Relaxed point defects in Lu3Ga5O12 (Ia-3d)

Each is one defect in a periodic cell, named by the atoms that it adds and removes. Nearby atoms may have rearranged, and its site needn't be the most stable one. Unless it was free, the lattice is the bulk crystal's, which may come from another functional.

O in place of one Lu atom (Ga20Lu11O49, charge +1, atomic moments summing to 1.8 μB), loosely relaxed in r2SCAN:
80
Lattice="6.0858 6.0858 -6.0858 6.0858 6.0858 6.0858 6.0858 -6.0858 -6.0858" pbc="T T T"
O 11.699 0.878 -10.498
Ga 10.682 0.058 -9.279
Ga 9.14 -3.025 -9.106
Ga 9.125 3.038 -9.124
Ga 15.199 3.035 -9.12
O 13.384 2.521 -8.829
O 9.505 1.183 -8.422
Ga 12.15 3.032 -7.598
O 8.441 3.336 -7.293
O 7.91 -0.3 -6.766
O 6.816 -4.215 -6.442
O 11.487 1.801 -6.404
O 12.853 4.237 -6.385
Ga 9.137 -1.506 -6.096
Lu 9.141 1.521 -6.09
Ga 9.133 4.549 -6.086
Lu 15.189 4.569 -6.091
Ga 12.146 6.042 -6.043
O 6.774 1.857 -5.742
O 7.891 5.77 -5.558
O 10.38 -0.313 -5.423
O 13.988 6.408 -5.371
O 8.439 -2.687 -4.889
O 14.533 2.742 -4.844
O 9.809 3.37 -4.839
Lu 6.116 -3.031 -4.566
Ga 5.939 3.022 -4.622
Lu 12.199 3.064 -4.548
O 6.399 -0.685 -4.257
O 12.48 0.742 -4.151
O 11.813 5.377 -4.213
O 9.538 7.377 -3.827
O 8.782 1.23 -3.728
O 15.559 4.881 -3.741
O 7.282 3.74 -3.401
O 13.377 8.43 -3.352
O 4.898 2.324 -3.329
Lu 4.548 -0.036 -3.034
Ga 7.595 -0.014 -3.043
Lu 10.639 -0.005 -3.013
Ga 9.221 3.002 -3.002
O 7.128 5.129 -2.989
Ga 10.581 6.123 -3.035
Lu 13.681 6.09 -3.023
O 4.851 -2.346 -2.712
O 10.987 2.353 -2.693
O 13.404 3.775 -2.71
O 8.805 -1.199 -2.331
O 2.741 1.235 -2.325
O 9.581 4.791 -2.228
O 5.931 5.143 -2.174
O 6.408 0.657 -1.805
O 11.819 6.795 -1.825
Ga 12.199 3.084 -1.515
Lu 12.168 9.129 -1.522
Lu 6.061 2.866 -1.44
O 8.391 2.713 -1.237
O 3.794 3.405 -1.216
O 9.819 8.801 -1.206
O 4.264 -0.342 -0.685
O 10.316 0.347 -0.725
O 7.882 6.395 -0.492
O 11.443 4.281 -0.345
Ga 12.162 0.043 -0.004
Lu 3.003 1.516 0.024
Ga 9.107 1.531 0.01
Lu 9.073 4.596 0.036
Ga 12.151 6.105 0.003
Ga 9.118 7.618 0.017
Ga 6.154 6.132 0.162
O 6.699 4.245 0.298
O 11.428 10.378 0.331
O 5.39 1.797 0.366
O 10.347 6.429 0.72
O 9.754 2.76 1.206
Ga 6.068 3.039 1.548
O 8.767 4.883 2.372
O 4.861 3.756 2.732
Ga 7.616 6.108 3.115
O 6.385 5.377 4.27

O in place of one Lu atom (Ga20Lu11O49, charge -1), loosely relaxed in r2SCAN:
80
Lattice="6.0858 6.0858 -6.0858 6.0858 6.0858 6.0858 6.0858 -6.0858 -6.0858" pbc="T T T"
O 11.658 0.866 -10.524
Ga 10.668 0.056 -9.297
Ga 9.131 -3.031 -9.099
O 13.38 2.527 -8.818
O 9.488 1.186 -8.44
Ga 12.168 3.045 -7.606
O 8.436 3.325 -7.307
O 7.922 -0.293 -6.771
O 6.825 -4.22 -6.446
O 11.491 1.808 -6.41
O 12.858 4.244 -6.375
Ga 6.107 -6.045 -6.077
Ga 9.133 -1.514 -6.102
Lu 9.146 1.528 -6.092
Ga 9.119 4.552 -6.103
Lu 15.192 4.576 -6.103
Ga 12.15 6.048 -6.038
O 6.778 1.865 -5.743
O 7.901 5.759 -5.57
O 10.379 -0.313 -5.447
O 14 6.408 -5.366
O 8.425 -2.678 -4.895
O 9.822 3.369 -4.863
O 14.524 2.742 -4.844
Ga 5.958 3.036 -4.615
Lu 6.123 -3.06 -4.544
Lu 12.187 3.059 -4.541
O 6.41 -0.651 -4.24
O 12.483 0.731 -4.173
O 11.819 5.386 -4.219
O 9.601 7.413 -3.83
O 8.789 1.259 -3.732
O 15.536 4.869 -3.741
O 7.251 3.763 -3.374
O 13.359 8.425 -3.356
O 4.897 2.328 -3.338
Lu 4.555 -0.042 -3.037
Ga 7.616 0.003 -3.035
Lu 10.642 -0.004 -2.996
Ga 9.247 3.059 -2.991
Ga 10.533 6.1 -3.026
Lu 13.66 6.089 -3.028
Ga 9.099 9.084 -3.038
O 7.076 5.149 -2.895
O 4.84 -2.349 -2.709
O 11.005 2.316 -2.694
O 13.39 3.774 -2.702
O 8.816 -1.193 -2.338
O 2.744 1.231 -2.341
O 9.641 4.742 -2.231
O 5.833 5.158 -2.113
O 6.412 0.656 -1.803
O 11.82 6.785 -1.816
Lu 6.073 2.872 -1.451
Ga 12.175 3.091 -1.498
Lu 12.154 9.129 -1.531
O 8.383 2.687 -1.24
O 3.784 3.389 -1.213
O 9.822 8.802 -1.193
O 4.276 -0.351 -0.693
O 10.315 0.343 -0.735
O 7.889 6.394 -0.497
O 11.509 4.265 -0.267
Lu 9.113 4.589 -0.051
Ga 9.122 1.529 0.012
Ga 12.159 6.094 0.008
Ga 9.112 7.615 0.022
Lu 3.004 1.491 0.078
Ga 6.16 6.12 0.138
O 5.419 1.802 0.339
O 6.705 4.239 0.295
O 11.422 10.372 0.328
O 10.35 6.431 0.714
O 9.728 2.781 1.193
Ga 6.047 3.039 1.544
O 8.77 4.891 2.38
O 4.865 3.784 2.728
Ga 9.114 3.046 3.028
Ga 7.609 6.107 3.11
O 6.379 5.379 4.263

O in place of one Lu atom (Ga20Lu11O49, charge -3), loosely relaxed in r2SCAN:
80
Lattice="6.0858 6.0858 -6.0858 6.0858 6.0858 6.0858 6.0858 -6.0858 -6.0858" pbc="T T T"
O 11.673 0.885 -10.518
Ga 10.724 0.048 -9.255
O 13.396 2.556 -8.828
O 9.448 1.255 -8.533
Ga 12.187 3.069 -7.603
O 11.206 -0.49 -7.489
O 8.442 3.346 -7.305
O 7.996 -0.313 -6.819
O 6.834 -4.228 -6.457
O 11.486 1.898 -6.361
O 12.897 4.272 -6.385
Ga 9.252 -1.505 -6.142
Lu 9.161 1.524 -6.084
Ga 9.133 4.562 -6.101
Lu 15.235 4.569 -6.084
Ga 12.179 6.077 -6.072
Ga 12.225 0.059 -5.965
Ga 6.131 6.099 -6.049
O 6.791 1.807 -5.826
O 7.929 5.777 -5.561
O 14.032 6.415 -5.373
O 10.334 -0.296 -5.25
O 8.464 -2.664 -4.921
O 14.534 2.746 -4.863
O 9.861 3.383 -4.885
Lu 6.142 -3.054 -4.565
Ga 6.084 3.002 -4.595
Lu 12.174 3.093 -4.547
O 6.432 -0.655 -4.271
O 12.503 0.745 -4.178
O 11.832 5.4 -4.246
O 9.63 7.425 -3.851
O 8.864 1.189 -3.743
O 15.549 4.885 -3.747
O 4.862 2.275 -3.418
O 7.375 3.381 -3.435
O 13.357 8.448 -3.383
Lu 4.569 -0.019 -3.066
Ga 7.653 -0.009 -3.066
Ga 9.125 9.1 -3.064
Lu 10.658 0.005 -3.009
Ga 3.079 3.05 -3.038
Ga 9.162 3.067 -3.044
Ga 10.535 6.088 -3.048
Lu 13.7 6.105 -3.047
O 4.869 -2.328 -2.717
O 10.987 2.343 -2.706
O 13.403 3.767 -2.724
O 2.741 1.21 -2.36
O 6.042 4.927 -2.448
O 8.84 -1.204 -2.322
O 9.606 4.763 -2.25
O 11.84 6.757 -1.856
O 6.435 0.635 -1.844
Lu 6.181 2.932 -1.581
Ga 12.192 3.074 -1.523
Lu 12.171 9.122 -1.544
O 8.441 2.67 -1.196
O 3.763 3.295 -1.223
O 9.845 8.797 -1.204
O 4.292 -0.346 -0.711
O 10.352 0.325 -0.71
O 7.888 6.422 -0.502
O 11.545 4.264 -0.3
Lu 9.086 4.596 -0.089
Ga 9.181 1.53 0.038
Ga 12.193 6.076 -0.034
Ga 9.133 7.614 0.017
Lu 3.038 1.506 0.052
O 5.453 1.809 0.287
O 6.746 4.25 0.286
O 11.477 10.332 0.329
O 10.361 6.401 0.673
O 9.781 2.818 1.183
Ga 6.057 3.042 1.497
O 8.785 4.888 2.367
O 4.887 3.768 2.717
Ga 9.128 3.057 3.017
Ga 7.613 6.092 3.094
O 6.402 5.366 4.266

O in place of one Lu atom (Ga20Lu11O49, charge -5), loosely relaxed in r2SCAN:
80
Lattice="6.0858 6.0858 -6.0858 6.0858 6.0858 6.0858 6.0858 -6.0858 -6.0858" pbc="T T T"
Ga 12.18 0.019 -12.054
O 11.62 0.883 -10.423
Ga 10.886 -0.181 -9.102
O 13.353 2.61 -8.821
O 9.377 1.305 -8.684
Ga 12.183 3.182 -7.587
O 8.476 3.4 -7.334
O 10.735 -0.211 -7.219
O 8.02 -0.295 -6.809
O 6.779 -4.218 -6.41
Lu 9.281 1.54 -6.364
O 11.516 1.999 -6.341
O 12.894 4.328 -6.327
Ga 9.388 -1.435 -6.152
Ga 6.14 0.07 -6.095
Ga 9.121 4.598 -6.089
Lu 15.213 4.596 -6.069
O 6.753 1.893 -5.804
O 7.904 5.781 -5.51
O 14.03 6.478 -5.346
O 10.859 -1.159 -5.006
O 8.451 -2.606 -4.938
O 9.8 3.402 -4.865
O 14.458 2.736 -4.809
Lu 6.121 -3.023 -4.544
Lu 12.167 3.085 -4.532
Ga 6.11 3.164 -4.421
O 6.413 -0.547 -4.26
O 9.205 0.743 -4.321
O 12.475 0.747 -4.224
O 11.812 5.44 -4.237
O 9.528 7.443 -3.825
O 15.521 4.875 -3.732
O 4.804 2.207 -3.462
O 7.522 2.41 -3.369
O 13.299 8.63 -3.45
Ga 7.699 0.335 -3.233
Lu 4.573 0.019 -3.054
Lu 13.724 6.131 -3.062
Ga 10.536 6.171 -3.056
Ga 9.061 -3.006 -3.027
Lu 10.662 -0.151 -2.989
Ga 3.081 3.053 -3.027
Ga 9.236 3.108 -3.026
O 6.103 4.514 -3.009
O 4.848 -2.272 -2.71
O 10.968 2.329 -2.702
O 13.376 3.779 -2.702
O 8.736 -1.037 -2.312
O 2.689 1.227 -2.314
O 9.553 4.821 -2.313
O 11.852 6.8 -1.862
O 6.416 0.627 -1.801
Lu 6.209 2.887 -1.565
Ga 12.179 3.085 -1.504
Lu 12.243 9.137 -1.47
O 8.592 2.659 -1.199
O 3.769 3.28 -1.239
O 9.664 8.845 -1.13
O 4.272 -0.303 -0.674
O 10.372 0.315 -0.67
O 7.834 6.434 -0.557
O 11.557 4.315 -0.315
Lu 9.115 4.622 -0.119
Ga 6.088 0.063 0.039
Ga 9.24 1.541 0.098
Lu 3.007 1.56 0.076
O 6.934 4.174 0.138
Ga 6.115 6.025 0.071
Ga 9.053 7.619 0.06
O 5.394 1.882 0.346
O 11.479 10.344 0.323
O 10.328 6.416 0.621
O 9.845 2.891 1.165
Ga 5.891 3.283 1.485
O 8.787 4.954 2.326
Ga 9.08 3.105 2.942
O 4.824 3.612 3.029
Ga 7.594 6.13 3.071
O 6.445 5.389 4.279

O in place of one Lu atom (Ga20Lu11O49, charge +2, atomic moments summing to 2.6 μB), loosely relaxed in r2SCAN:
80
Lattice="6.0858 6.0858 -6.0858 6.0858 6.0858 6.0858 6.0858 -6.0858 -6.0858" pbc="T T T"
O 11.646 0.907 -10.491
Ga 10.652 0.032 -9.219
Ga 9.133 -3.03 -9.124
Ga 9.145 3.026 -9.092
O 13.395 2.465 -8.85
O 9.501 1.182 -8.399
Ga 12.174 3.013 -7.61
O 8.444 3.349 -7.283
O 7.905 -0.299 -6.764
O 6.796 -4.21 -6.428
O 11.494 1.796 -6.407
O 12.849 4.234 -6.395
Ga 9.141 -1.499 -6.099
Lu 9.135 1.534 -6.072
Ga 9.116 4.564 -6.068
Lu 15.184 4.565 -6.093
Ga 12.134 6.032 -6.043
O 6.771 1.866 -5.741
O 7.877 5.799 -5.523
O 10.378 -0.31 -5.42
O 13.977 6.406 -5.381
O 8.458 -2.695 -4.891
O 14.53 2.74 -4.853
O 9.805 3.383 -4.832
Lu 6.172 -2.955 -4.563
Ga 5.936 3.03 -4.619
Lu 12.199 3.057 -4.549
O 6.412 -0.675 -4.256
O 12.487 0.735 -4.162
O 11.814 5.371 -4.214
O 9.56 7.365 -3.838
O 8.778 1.244 -3.72
O 15.554 4.883 -3.746
O 7.273 3.759 -3.39
O 13.401 8.434 -3.356
O 4.895 2.329 -3.327
Ga 9.098 -3.009 -3.02
Lu 4.552 -0.034 -3.036
Ga 7.595 0.007 -3.027
Lu 10.64 -0.002 -3.025
Ga 9.216 3.008 -3.001
O 7.114 5.151 -2.998
Ga 10.611 6.084 -3.013
Lu 13.678 6.088 -3.027
O 4.875 -2.353 -2.723
O 10.981 2.352 -2.696
O 13.403 3.77 -2.706
O 8.803 -1.183 -2.33
O 2.733 1.221 -2.344
O 9.568 4.798 -2.214
O 5.927 5.164 -2.163
O 6.397 0.669 -1.793
O 11.823 6.806 -1.829
Ga 12.187 3.084 -1.518
Lu 12.175 9.133 -1.523
Lu 6.05 2.87 -1.432
O 8.391 2.724 -1.223
O 3.784 3.405 -1.227
O 9.814 8.8 -1.213
O 4.245 -0.333 -0.685
O 10.328 0.342 -0.723
O 7.897 6.376 -0.495
O 11.437 4.29 -0.346
Ga 12.17 0.036 -0.058
Lu 2.983 1.522 -0.043
Ga 9.093 1.508 -0.02
Lu 9.067 4.591 0.048
Ga 12.151 6.122 0.003
Ga 9.121 7.616 0.015
Ga 6.153 6.132 0.155
O 6.699 4.244 0.299
O 11.436 10.396 0.334
O 5.355 1.793 0.399
O 10.347 6.426 0.723
O 9.837 2.66 1.228
Ga 6.081 3.042 1.554
O 8.785 4.845 2.349
O 4.853 3.733 2.731
Ga 7.623 6.084 3.082
O 6.396 5.363 4.245

O in place of one Lu atom (Ga20Lu11O49, charge -2, atomic moments summing to 0.9 μB), loosely relaxed in r2SCAN:
80
Lattice="6.0858 6.0858 -6.0858 6.0858 6.0858 6.0858 6.0858 -6.0858 -6.0858" pbc="T T T"
O 11.695 0.846 -10.501
Ga 10.667 0.098 -9.27
Ga 9.134 -3.026 -9.108
O 13.384 2.534 -8.823
O 9.459 1.22 -8.446
Ga 12.175 3.057 -7.605
O 8.426 3.341 -7.308
O 7.927 -0.315 -6.804
O 6.809 -4.224 -6.454
O 11.483 1.834 -6.404
O 12.866 4.261 -6.386
Ga 9.142 -1.519 -6.119
Lu 9.135 1.524 -6.092
Ga 9.126 4.561 -6.109
Lu 15.211 4.571 -6.095
Ga 6.123 6.097 -6.062
Ga 12.163 6.076 -6.072
O 6.765 1.809 -5.823
O 7.922 5.777 -5.57
O 10.367 -0.32 -5.437
O 14.016 6.401 -5.365
O 8.422 -2.674 -4.904
O 9.842 3.369 -4.896
O 14.522 2.766 -4.848
Lu 6.124 -3.061 -4.554
Ga 6.029 2.983 -4.617
Lu 12.154 3.079 -4.553
O 6.41 -0.664 -4.256
O 12.466 0.739 -4.167
O 11.812 5.397 -4.248
O 9.629 7.435 -3.861
O 8.857 1.167 -3.777
O 15.558 4.891 -3.723
O 4.847 2.331 -3.375
O 7.323 3.372 -3.433
O 13.352 8.428 -3.37
Ga 7.629 -0.005 -3.059
Ga 10.512 6.088 -3.053
Lu 4.558 -0.014 -3.044
Lu 10.643 -0.008 -3.002
Ga 9.156 3.061 -3.044
Lu 13.653 6.089 -3.04
Ga 9.104 9.088 -3.048
O 4.848 -2.34 -2.71
O 10.96 2.34 -2.709
O 13.375 3.769 -2.719
O 8.818 -1.203 -2.322
O 2.724 1.227 -2.348
O 9.582 4.761 -2.261
O 6.998 5.202 -2.316
O 11.807 6.755 -1.852
O 6.429 0.672 -1.837
O 5.662 5.387 -1.831
Lu 6.165 2.974 -1.543
Ga 12.155 3.075 -1.518
Lu 12.152 9.122 -1.542
O 8.424 2.671 -1.201
O 3.767 3.372 -1.224
O 9.832 8.799 -1.2
O 4.28 -0.339 -0.714
O 10.337 0.327 -0.718
O 7.887 6.436 -0.425
O 11.497 4.258 -0.288
Lu 9.079 4.588 -0.08
Lu 3.02 1.507 0.05
Ga 9.151 1.523 0.031
Ga 12.156 6.073 -0.024
Ga 9.137 7.634 0.043
Ga 6.126 6.126 0.133
O 5.448 1.822 0.275
O 6.733 4.251 0.32
O 11.452 10.338 0.331
O 10.356 6.422 0.704
O 9.759 2.782 1.208
Ga 6.041 3.03 1.516
O 8.778 4.894 2.376
O 4.864 3.783 2.712
Ga 9.112 3.062 3.03
Ga 7.601 6.1 3.096
O 6.389 5.365 4.263

O in place of one Lu atom (Ga20Lu11O49, charge -4, atomic moments summing to 0.9 μB), loosely relaxed in r2SCAN:
80
Lattice="6.0858 6.0858 -6.0858 6.0858 6.0858 6.0858 6.0858 -6.0858 -6.0858" pbc="T T T"
Ga 12.186 0.019 -12.033
O 11.611 0.873 -10.405
Ga 10.87 -0.185 -9.071
O 13.358 2.599 -8.814
O 9.428 1.272 -8.638
Ga 12.186 3.176 -7.588
O 8.466 3.397 -7.34
O 10.706 -0.25 -7.075
O 7.982 -0.291 -6.822
O 6.773 -4.229 -6.414
Lu 9.256 1.544 -6.336
O 11.533 1.978 -6.346
O 12.897 4.322 -6.331
Ga 9.286 -1.467 -6.159
Ga 6.127 0.075 -6.098
Ga 9.121 4.594 -6.098
Lu 15.216 4.607 -6.061
O 6.748 1.914 -5.814
O 7.911 5.777 -5.498
O 14.036 6.471 -5.344
O 10.805 -1.26 -5.002
O 8.401 -2.614 -4.935
O 9.803 3.393 -4.872
O 14.481 2.74 -4.848
Lu 6.104 -3.037 -4.539
Lu 12.164 3.102 -4.54
Ga 6.11 3.177 -4.413
O 6.407 -0.549 -4.269
O 9.196 0.697 -4.335
O 12.451 0.712 -4.227
O 11.812 5.438 -4.241
O 9.572 7.491 -3.836
O 15.516 4.871 -3.708
O 4.814 2.215 -3.447
O 7.529 2.418 -3.378
O 13.318 8.582 -3.422
Ga 7.691 0.32 -3.238
Ga 9.041 -2.975 -3.053
Lu 4.573 0.019 -3.056
Lu 13.717 6.126 -3.057
Ga 10.535 6.182 -3.067
Ga 3.076 3.039 -3.034
Ga 9.226 3.143 -3.024
O 6.087 4.532 -2.967
Lu 10.656 -0.054 -2.927
O 4.849 -2.276 -2.702
O 10.95 2.325 -2.705
O 13.366 3.759 -2.716
O 8.75 -1.042 -2.31
O 2.678 1.216 -2.335
O 9.551 4.84 -2.316
O 11.84 6.811 -1.865
O 6.425 0.62 -1.809
Lu 6.206 2.883 -1.567
Ga 12.174 3.079 -1.505
Lu 12.206 9.139 -1.47
O 8.578 2.68 -1.19
O 3.735 3.271 -1.234
O 9.761 8.873 -1.186
O 4.271 -0.3 -0.677
O 10.372 0.332 -0.671
O 7.881 6.461 -0.587
O 11.542 4.307 -0.318
Lu 9.136 4.635 -0.111
Ga 6.093 0.047 0.027
Ga 9.108 7.65 0.014
Ga 9.229 1.55 0.098
Lu 3.004 1.551 0.07
Ga 6.185 6.091 0.064
O 6.929 4.222 0.152
O 5.426 1.868 0.325
O 11.473 10.355 0.337
O 10.339 6.431 0.621
O 9.834 2.882 1.179
Ga 5.991 3.213 1.455
O 8.788 4.935 2.323
O 4.832 3.716 2.899
Ga 9.106 3.092 2.966
Ga 7.591 6.099 3.071
O 6.433 5.379 4.286

O in place of one Ga atom (Ga19Lu12O49, charge +1), loosely relaxed in r2SCAN:
80
Lattice="6.0858 6.0858 -6.0858 6.0858 6.0858 6.0858 6.0858 -6.0858 -6.0858" pbc="T T T"
O 11.805 0.702 -10.324
Ga 10.575 -0.004 -9.122
Ga 9.112 3.012 -9.096
O 13.433 2.313 -8.818
O 9.394 1.193 -8.397
Ga 12.185 3.013 -7.619
O 8.419 3.372 -7.275
O 7.907 -0.39 -6.711
O 12.902 4.251 -6.468
O 6.769 -4.238 -6.42
O 11.491 1.807 -6.42
Lu 9.113 1.487 -6.109
Ga 9.125 4.566 -6.062
Lu 15.197 4.594 -6.052
Ga 9.142 -1.566 -6.037
Ga 6.081 -0.012 -6.05
O 6.817 1.829 -5.692
O 10.348 -0.347 -5.369
O 7.935 5.806 -5.353
O 13.991 6.471 -5.449
O 14.504 2.708 -4.886
O 9.815 3.348 -4.872
O 8.537 -2.854 -4.824
Lu 6.063 -3.067 -4.569
Lu 12.178 3.05 -4.577
Ga 6.098 3.066 -4.543
O 11.946 5.298 -4.371
O 12.51 0.68 -4.26
O 6.411 -0.751 -4.237
O 8.798 1.166 -3.756
O 15.478 4.887 -3.763
O 9.561 7.077 -3.58
O 4.878 2.385 -3.356
O 13.366 8.444 -3.369
O 7.348 3.768 -3.345
Ga 9.12 2.929 -3.112
Ga 15.197 3.069 -3.065
Ga 9.12 -2.936 -2.966
Lu 4.574 -0.001 -3.036
Ga 7.585 -0.004 -3.038
Lu 10.672 -0.001 -3.04
Lu 7.496 6.085 -3.042
O 10.387 6.086 -3.043
Lu 13.541 6.084 -3.035
O 4.878 -2.388 -2.719
O 10.944 2.348 -2.739
O 13.364 3.722 -2.708
O 9.566 5.097 -2.51
O 2.724 1.22 -2.364
O 8.8 -1.172 -2.32
O 6.413 0.746 -1.837
O 5.722 5.378 -1.839
O 11.95 6.868 -1.704
Lu 6.065 3.061 -1.508
Ga 12.13 3.068 -1.523
Lu 12.177 9.115 -1.499
O 8.538 2.851 -1.254
O 3.73 3.38 -1.23
O 9.813 8.819 -1.206
O 4.245 -0.342 -0.735
O 10.346 0.344 -0.708
O 7.937 6.359 -0.727
O 11.412 4.256 -0.311
Lu 3.035 1.504 -0.135
Ga 6.08 0.008 -0.025
Ga 12.162 0.014 -0.001
Ga 9.14 1.562 -0.039
Ga 6.079 6.067 0.01
Ga 9.125 7.6 -0.015
Lu 9.118 4.578 0.146
O 5.329 1.826 0.322
O 6.771 4.233 0.343
O 11.488 10.359 0.345
O 10.33 6.425 0.746
O 9.815 2.701 1.24
Ga 6.046 3.013 1.533
O 8.811 4.861 2.375
O 4.859 3.735 2.746
Ga 7.607 6.083 3.049
O 6.421 5.399 4.269

O in place of one Ga atom (Ga19Lu12O49, charge -1), loosely relaxed in r2SCAN:
80
Lattice="6.0858 6.0858 -6.0858 6.0858 6.0858 6.0858 6.0858 -6.0858 -6.0858" pbc="T T T"
O 11.841 0.707 -10.328
Ga 10.646 0 -9.117
O 13.444 2.325 -8.848
O 9.432 1.201 -8.421
Ga 12.203 2.978 -7.643
O 8.418 3.391 -7.28
O 7.833 -0.35 -6.809
O 12.953 4.215 -6.539
O 6.792 -4.251 -6.424
O 11.465 1.816 -6.426
Ga 9.085 -1.531 -6.107
Lu 9.103 1.519 -6.114
Ga 12.174 6.026 -6.083
Ga 9.143 4.569 -6.043
Lu 15.2 4.593 -6.046
Ga 6.105 6.104 -6.041
O 6.726 1.792 -5.821
O 10.293 -0.324 -5.419
O 14.012 6.434 -5.399
O 7.995 5.836 -5.322
O 8.511 -2.796 -4.876
O 14.514 2.71 -4.866
O 9.811 3.325 -4.886
Lu 6.092 -3.09 -4.569
Ga 6.061 3 -4.584
Lu 12.168 3.082 -4.585
O 12.042 5.199 -4.39
O 12.474 0.649 -4.255
O 6.426 -0.725 -4.248
O 8.784 1.225 -3.764
O 15.521 4.882 -3.742
O 4.854 2.311 -3.383
O 7.264 3.689 -3.402
O 13.376 8.434 -3.367
O 9.575 7.322 -3.27
O 10.904 6.793 -3.178
Lu 4.558 -0.052 -3.053
Ga 15.21 3.045 -3.065
Lu 13.562 6.036 -3.115
Ga 15.209 9.104 -3.05
Ga 9.147 -2.945 -2.991
Ga 7.596 0.033 -3.036
Lu 10.646 0.046 -3.033
Ga 9.129 3.069 -3.027
Lu 7.727 6.001 -2.959
O 4.886 -2.396 -2.735
O 10.953 2.318 -2.724
O 13.397 3.696 -2.69
O 8.821 -1.154 -2.355
O 2.718 1.201 -2.358
O 9.308 4.767 -2.23
O 6.373 0.677 -1.832
O 5.777 5.373 -1.836
O 11.696 6.952 -1.849
Lu 6.099 3.021 -1.531
Ga 12.145 3.042 -1.536
Lu 12.186 9.212 -1.525
O 8.362 2.614 -1.211
O 3.735 3.388 -1.246
O 9.836 8.908 -1.142
O 4.25 -0.356 -0.737
O 10.366 0.323 -0.687
O 7.894 6.438 -0.648
O 11.476 4.237 -0.313
Lu 3.054 1.513 -0.133
Lu 9.113 4.549 -0.086
Ga 9.148 1.515 0.009
Ga 12.122 6.044 0.019
Ga 6.065 6.066 0.003
Ga 9.146 7.623 -0.017
O 5.328 1.801 0.314
O 6.755 4.223 0.316
O 11.518 10.366 0.35
O 10.326 6.397 0.703
O 9.837 2.724 1.201
Ga 6.055 2.994 1.517
O 8.805 4.852 2.371
O 4.893 3.785 2.721
Ga 7.604 6.066 3.029
O 6.428 5.424 4.289

O in place of one Ga atom (Ga19Lu12O49, charge -3), loosely relaxed in r2SCAN:
80
Lattice="6.0858 6.0858 -6.0858 6.0858 6.0858 6.0858 6.0858 -6.0858 -6.0858" pbc="T T T"
O 11.838 0.699 -10.355
Ga 10.627 -0.007 -9.144
O 13.366 2.376 -8.798
O 9.453 1.231 -8.456
Ga 12.151 3.034 -7.614
O 8.448 3.377 -7.322
O 7.948 -0.34 -6.791
O 12.919 4.241 -6.488
O 6.797 -4.27 -6.409
O 11.441 1.855 -6.409
Ga 9.147 -1.52 -6.115
Ga 12.163 0.02 -6.1
Lu 9.108 1.507 -6.142
Ga 9.139 4.553 -6.07
Lu 15.2 4.551 -6.088
Ga 12.164 6.065 -6.042
O 6.877 1.858 -5.658
O 10.351 -0.32 -5.403
O 7.89 5.715 -5.414
O 14.028 6.412 -5.407
O 8.379 -2.621 -4.89
O 14.542 2.704 -4.908
O 9.79 3.317 -4.879
Lu 6.108 -3.034 -4.56
Ga 6.072 3.054 -4.559
Lu 12.15 3.137 -4.564
O 6.403 -0.68 -4.25
O 12.472 0.692 -4.252
O 11.942 5.275 -4.339
O 9.311 7.398 -3.907
O 15.53 4.858 -3.756
O 8.825 1.152 -3.732
O 7.286 3.693 -3.365
O 13.416 8.482 -3.442
O 4.876 2.36 -3.347
Lu 10.664 -0.019 -3.051
Ga 9.096 2.95 -3.066
Lu 13.472 6.095 -3.056
Lu 7.718 6.205 -3.088
Lu 4.568 0.012 -3.05
Ga 7.605 -0.038 -3.028
O 4.869 -2.331 -2.728
O 10.946 2.361 -2.7
O 13.394 3.695 -2.707
O 8.828 -1.229 -2.36
O 2.725 1.211 -2.383
O 9.114 4.761 -2.35
O 6.404 0.672 -1.827
O 5.737 5.396 -1.84
O 10.105 5.71 -1.795
O 12.078 6.988 -1.722
Ga 12.176 3.043 -1.51
Lu 6.109 3.07 -1.529
Lu 12.193 9.077 -1.54
O 8.413 2.643 -1.213
O 3.75 3.346 -1.209
O 9.837 8.838 -1.238
O 4.247 -0.336 -0.706
O 10.355 0.318 -0.709
O 7.855 6.465 -0.655
O 11.56 4.231 -0.26
Lu 9.183 4.617 -0.094
Ga 9.181 7.584 -0.079
Ga 9.15 1.516 0.016
Ga 12.178 6.124 -0.04
Ga 12.176 12.159 -0.008
Lu 3.066 1.51 0.066
O 5.413 1.84 0.288
O 6.779 4.271 0.298
O 11.468 10.328 0.311
O 10.38 6.469 0.772
O 9.865 2.735 1.185
Ga 6.084 3.05 1.49
O 8.813 4.881 2.32
O 4.893 3.769 2.69
Ga 3.074 3.005 2.995
Ga 9.134 3.046 3.004
Ga 7.614 6.093 3.012
Ga 9.128 9.126 3.025
O 6.424 5.415 4.242
